Relaxed crystal structures

ZnSb2 (P41212), relaxed in HSEsol:
{"group": "P4_12_12", "cell": {"a": 5.891, "c": 21.023}, "sites": [["Zn", "8b", 0.1519, 0.6483, 0.0525], ["Sb", "8b", 0.0181, 0.9823, 0.126], ["Sb", "8b", 0.837, 0.3274, 0.0493]]}

CdZn3Sb8 (C2), relaxed in r2SCAN:
{"group": "C2", "cell": {"a": 8.483, "b": 8.507, "c": 21.502, "beta": 89.92}, "sites": [["Cd", "4c", 0.7509, 0.408, 0.0529], ["Zn", "4c", 0.6002, 0.2635, 0.3082], ["Zn", "4c", 0.2477, 0.6115, 0.552], ["Zn", "4c", 0.3993, 0.7599, 0.7957], ["Sb", "4c", 0.5155, 0.5117, 0.1356], ["Sb", "4c", 0.5014, 0.0286, 0.3793], ["Sb", "4c", 0.4822, 0.5123, 0.6231], ["Sb", "4c", 0.4971, 0.9929, 0.8673], ["Sb", "4c", 0.2565, 0.5797, 0.0582], ["Sb", "4c", 0.4162, 0.7664, 0.3036], ["Sb", "4c", 0.7447, 0.4268, 0.5471], ["Sb", "4c", 0.582, 0.2555, 0.7917]]}

Zn2Sb3As (P41), relaxed in r2SCAN:
{"group": "P4_1", "cell": {"a": 5.801, "c": 20.79}, "sites": [["Zn", "4a", 0.145, 0.1594, 0.056], ["Zn", "4a", 0.6386, 0.6642, 0.9444], ["As", "4a", 0.015, 0.4804, 0.1263], ["Sb", "4a", 0.9816, 0.5167, 0.8738], ["Sb", "4a", 0.845, 0.814, 0.0502], ["Sb", "4a", 0.3327, 0.3245, 0.9501]]}

Zn2Sb3As (P41), relaxed in r2SCAN:
{"group": "P4_1", "cell": {"a": 5.816, "c": 20.575}, "sites": [["Zn", "4a", 0.1247, 0.1344, 0.049], ["Zn", "4a", 0.6513, 0.6691, 0.9493], ["Sb", "4a", 0.0018, 0.4894, 0.1219], ["Sb", "4a", 0.972, 0.5243, 0.8689], ["As", "4a", 0.8249, 0.8267, 0.049], ["Sb", "4a", 0.3206, 0.3491, 0.9504]]}

Zn2BiSb3 (P21/c), relaxed in r2SCAN:
{"group": "P2_1/c", "cell": {"a": 10.225, "b": 8.582, "c": 8.955, "beta": 102.65}, "sites": [["Zn", "4e", 0.1042, 0.2492, 0.4013], ["Zn", "4e", 0.3866, 0.6, 0.7219], ["Bi", "4e", 0.044, 0.747, 0.3857], ["Sb", "4e", 0.2454, 0.5094, 0.9271], ["Sb", "4e", 0.2476, 0.5064, 0.4459], ["Sb", "4e", 0.3992, 0.5859, 0.2242]]}

ZnSb2 (I41/amd), relaxed in r2SCAN:
{"group": "I4_1/amd", "origin": 1, "cell": {"a": 4.463, "c": 18.289}, "sites": [["Zn", "4a", 0, 0, 0], ["Sb", "8e", 0, 0, 0.3255]]}
